Relaxed structures: P63/mmc V2AlC(10-10) on Fm-3m CaTe(100)

3 cells of V2AlC(10-10) on 6 of CaTe(100), with [1-210] along [011]; the film is strained by +4.1% and +3.0% in the plane and −1.2% along its normal. The learned potential PET-MAD placed the film on the substrate, for up to three pairs of terminations. DFT then relaxed up to 6 Å on each side of the interface, with the rest of the substrate held and the rest of the film rigid, and the same atoms of each slab alone.

The interface (30 Al, 30 C, 36 Ca, 36 Te and 60 V atoms), relaxed in r2SCAN+rVV10:
192
Lattice="8.994 0 0 0 13.491 0 0 0 43.2" pbc="T T F"
Te 0.003 -0.001 6.51
Te 4.5 -0.001 6.51
Te 0.003 4.496 6.51
Te 4.5 4.496 6.51
Te 0.003 8.993 6.51
Te 4.5 8.993 6.51
Ca 2.253 2.248 6.675
Ca 6.75 2.248 6.675
Ca 2.253 6.745 6.675
Ca 6.75 6.745 6.675
Ca 2.253 11.242 6.675
Ca 6.75 11.242 6.675
Ca 0.007 0.003 9.716
Ca 4.504 0.003 9.716
Ca 0.007 4.5 9.716
Ca 4.504 4.5 9.716
Ca 0.007 8.997 9.716
Ca 4.504 8.997 9.716
Te 2.251 2.25 9.768
Te 6.748 2.25 9.768
Te 2.251 6.747 9.768
Te 6.748 6.747 9.768
Te 2.251 11.244 9.768
Te 6.748 11.244 9.768
Te 0 0 12.921
Te 4.497 0 12.921
Ca 2.248 2.248 12.921
Ca 6.745 2.248 12.921
Te 0 4.497 12.921
Te 4.497 4.497 12.921
Ca 2.248 6.745 12.921
Ca 6.745 6.745 12.921
Te 0 8.994 12.921
Te 4.497 8.994 12.921
Ca 2.248 11.242 12.921
Ca 6.745 11.242 12.921
Ca 0 0 16.101
Ca 4.497 0 16.101
Te 2.248 2.248 16.101
Te 6.745 2.248 16.101
Ca 0 4.497 16.101
Ca 4.497 4.497 16.101
Te 2.248 6.745 16.101
Te 6.745 6.745 16.101
Ca 0 8.994 16.101
Ca 4.497 8.994 16.101
Te 2.248 11.242 16.101
Te 6.745 11.242 16.101
Te 4.524 4.496 19.144
Te 8.965 4.496 19.144
Ca 2.248 2.175 19.17
Ca 6.745 2.176 19.231
Ca 2.248 6.816 19.171
Ca 6.745 6.816 19.231
Te 4.509 9.003 19.387
Te 8.98 9.003 19.387
Ca 2.248 11.241 19.429
Te 4.509 13.479 19.387
Te 8.98 13.479 19.386
Ca 6.745 11.241 19.471
Ca 0.103 4.496 22.105
Ca 4.387 4.496 22.105
Te 2.245 2.192 22.205
Te 2.245 6.8 22.205
Te 6.742 2.283 22.564
Te 6.742 6.707 22.565
Te 2.246 11.241 22.711
Te 6.743 11.241 22.74
Ca 0.082 9.035 22.898
Ca 4.41 9.035 22.898
Ca 0.082 13.447 22.897
Ca 4.41 13.447 22.896
Al 6.741 4.495 24.64
V 2.243 2.253 24.92
Al 0.752 4.495 24.911
Al 3.732 4.495 24.911
V 2.243 6.737 24.92
V 5.317 2.3 25.076
V 8.163 2.3 25.076
V 5.317 6.691 25.077
V 8.163 6.691 25.076
C 0.716 1.02 25.405
C 3.77 1.02 25.405
C 0.716 7.971 25.406
C 3.77 7.971 25.406
C 6.74 0.997 25.553
C 6.74 7.994 25.553
V 2.243 0.06 26.341
V 2.243 8.93 26.342
V 5.237 0.037 26.412
V 8.243 0.037 26.412
V 5.237 8.953 26.413
V 8.242 8.953 26.413
Al 5.329 4.495 26.909
Al 8.15 4.495 26.91
Al 2.243 4.495 26.998
Al 0.75 11.241 27.098
Al 3.735 11.241 27.097
Al 6.739 11.241 27.107
V 0.737 2.267 27.209
V 3.748 2.267 27.209
V 0.736 6.724 27.209
V 3.748 6.723 27.209
V 6.739 2.244 27.309
V 6.739 6.747 27.309
C 2.243 1.087 28.023
C 2.242 7.904 28.024
C 5.228 1.082 28.062
C 8.251 1.082 28.062
C 5.228 7.909 28.063
C 8.251 7.909 28.063
V 0.753 9.002 28.866
V 3.732 9.002 28.866
V 6.739 9.02 28.887
V 0.753 13.48 28.865
V 3.732 13.48 28.865
V 6.74 13.461 28.886
Al 0.704 4.496 29.109
Al 3.781 4.496 29.109
Al 6.739 4.496 29.129
V 2.242 2.251 29.643
V 2.242 6.74 29.644
Al 2.242 11.241 29.603
Al 5.233 11.241 29.593
Al 8.246 11.241 29.593
V 5.238 2.241 29.671
V 8.24 2.241 29.671
V 5.238 6.749 29.673
V 8.24 6.749 29.672
C 0.744 1.122 30.51
C 3.742 1.122 30.51
C 6.74 1.122 30.51
C 0.743 7.868 30.512
C 3.74 7.868 30.512
C 6.739 7.868 30.512
V 2.245 0.001 31.327
V 5.243 0.001 31.327
V 8.241 0.001 31.327
V 2.242 8.993 31.327
V 5.24 8.993 31.327
V 8.238 8.993 31.327
Al 2.242 4.493 31.38
Al 5.24 4.493 31.38
Al 8.238 4.493 31.38
V 0.743 2.259 32.133
V 3.741 2.259 32.133
V 6.739 2.259 32.133
V 0.744 6.732 32.134
V 3.742 6.732 32.134
V 6.74 6.732 32.134
Al 0.741 11.237 32.056
Al 3.739 11.237 32.056
Al 6.737 11.237 32.056
C 2.243 1.15 32.944
C 5.241 1.15 32.944
C 8.239 1.15 32.944
C 2.243 7.84 32.944
C 5.241 7.84 32.944
C 8.239 7.84 32.944
V 0.745 9.016 33.748
V 3.743 9.016 33.748
V 6.741 9.016 33.748
V 0.746 13.463 33.745
V 3.744 13.463 33.745
V 6.742 13.463 33.745
Al 0.744 4.493 33.866
Al 3.742 4.493 33.866
Al 6.74 4.493 33.866
Al 2.242 11.237 34.413
Al 5.24 11.237 34.413
Al 8.238 11.237 34.413
V 2.246 2.182 34.596
V 5.244 2.182 34.596
V 8.242 2.182 34.596
V 2.245 6.799 34.592
V 5.243 6.799 34.592
V 8.241 6.799 34.592
C 0.747 1.192 35.501
C 3.745 1.192 35.501
C 6.743 1.192 35.501
C 0.747 7.79 35.5
C 3.745 7.79 35.5
C 6.743 7.79 35.5
V 2.25 9.03 35.958
V 5.248 9.03 35.958
V 8.246 9.03 35.958
V 2.25 13.44 35.952
V 5.248 13.44 35.952
V 8.246 13.44 35.952
Al 0.743 11.232 36.69
Al 3.741 11.232 36.69
Al 6.739 11.232 36.69

The strained slab of P63/mmc V2AlC(10-10) alone (30 Al, 30 C and 60 V atoms), relaxed in r2SCAN+rVV10:
120
Lattice="8.994 0 0 0 13.491 0 0 0 25.6" pbc="T T F"
Al 0.74 4.493 6.568
Al 3.738 4.493 6.568
Al 6.736 4.493 6.567
V 2.241 2.326 7.357
V 5.239 2.326 7.357
V 8.237 2.326 7.357
V 2.239 6.661 7.358
V 5.237 6.661 7.358
V 8.235 6.661 7.358
C 0.74 1.059 7.786
C 3.738 1.059 7.786
C 6.736 1.059 7.786
C 0.74 7.927 7.786
C 3.738 7.927 7.786
C 6.736 7.927 7.786
V 2.238 0.064 8.689
V 5.236 0.064 8.689
V 8.234 0.064 8.689
V 2.238 8.922 8.69
V 5.236 8.922 8.69
V 8.234 8.922 8.69
Al 2.238 4.493 8.945
Al 5.235 4.493 8.944
Al 8.233 4.493 8.945
Al 0.739 11.239 9.392
Al 3.737 11.239 9.392
Al 6.735 11.239 9.392
V 0.737 2.271 9.558
V 3.735 2.271 9.558
V 6.733 2.271 9.558
V 0.738 6.715 9.559
V 3.736 6.715 9.559
V 6.734 6.715 9.559
C 2.238 1.096 10.357
C 5.236 1.096 10.357
C 8.234 1.096 10.357
C 2.237 7.891 10.357
C 5.235 7.891 10.357
C 8.233 7.891 10.357
V 0.738 9.003 11.165
V 3.736 9.003 11.165
V 6.734 9.003 11.165
V 0.739 13.475 11.164
V 3.737 13.475 11.164
V 6.735 13.475 11.164
Al 0.738 4.494 11.283
Al 3.736 4.494 11.283
Al 6.734 4.494 11.283
Al 2.238 11.239 11.887
Al 5.236 11.239 11.887
Al 8.234 11.239 11.887
V 2.237 2.248 11.972
V 5.235 2.248 11.972
V 8.233 2.248 11.972
V 2.237 6.74 11.973
V 5.235 6.74 11.973
V 8.233 6.74 11.973
C 0.739 1.121 12.8
C 3.737 1.121 12.8
C 6.735 1.121 12.8
C 0.737 7.867 12.802
C 3.735 7.867 12.802
C 6.734 7.867 12.802
V 2.24 -0.001 13.617
V 5.238 -0.001 13.617
V 8.236 -0.001 13.617
V 2.237 8.991 13.617
V 5.235 8.991 13.617
V 8.233 8.991 13.617
Al 2.237 4.491 13.67
Al 5.235 4.491 13.67
Al 8.233 4.491 13.67
Al 0.736 11.236 14.346
Al 3.734 11.236 14.346
Al 6.732 11.236 14.346
V 0.738 2.258 14.423
V 3.736 2.258 14.423
V 6.734 2.258 14.423
V 0.739 6.731 14.424
V 3.737 6.731 14.424
V 6.735 6.731 14.424
C 2.238 1.149 15.235
C 5.236 1.149 15.235
C 8.234 1.149 15.235
C 2.238 7.839 15.235
C 5.236 7.839 15.235
C 8.234 7.839 15.235
V 0.74 9.015 16.038
V 3.738 9.015 16.038
V 6.736 9.015 16.038
V 0.741 13.461 16.036
V 3.739 13.461 16.036
V 6.737 13.461 16.036
Al 0.739 4.491 16.157
Al 3.737 4.491 16.157
Al 6.735 4.491 16.157
Al 2.237 11.236 16.704
Al 5.235 11.236 16.704
Al 8.233 11.236 16.704
V 2.241 2.18 16.886
V 5.239 2.18 16.886
V 8.237 2.18 16.886
V 2.24 6.798 16.882
V 5.238 6.798 16.882
V 8.236 6.798 16.882
C 0.742 1.191 17.791
C 3.74 1.191 17.791
C 6.738 1.191 17.791
C 0.742 7.789 17.791
C 3.74 7.789 17.791
C 6.738 7.789 17.791
V 2.245 9.028 18.248
V 5.243 9.028 18.248
V 8.241 9.028 18.248
V 2.245 13.439 18.242
V 5.243 13.439 18.242
V 8.241 13.439 18.242
Al 0.738 11.231 18.981
Al 3.736 11.231 18.981
Al 6.734 11.231 18.981
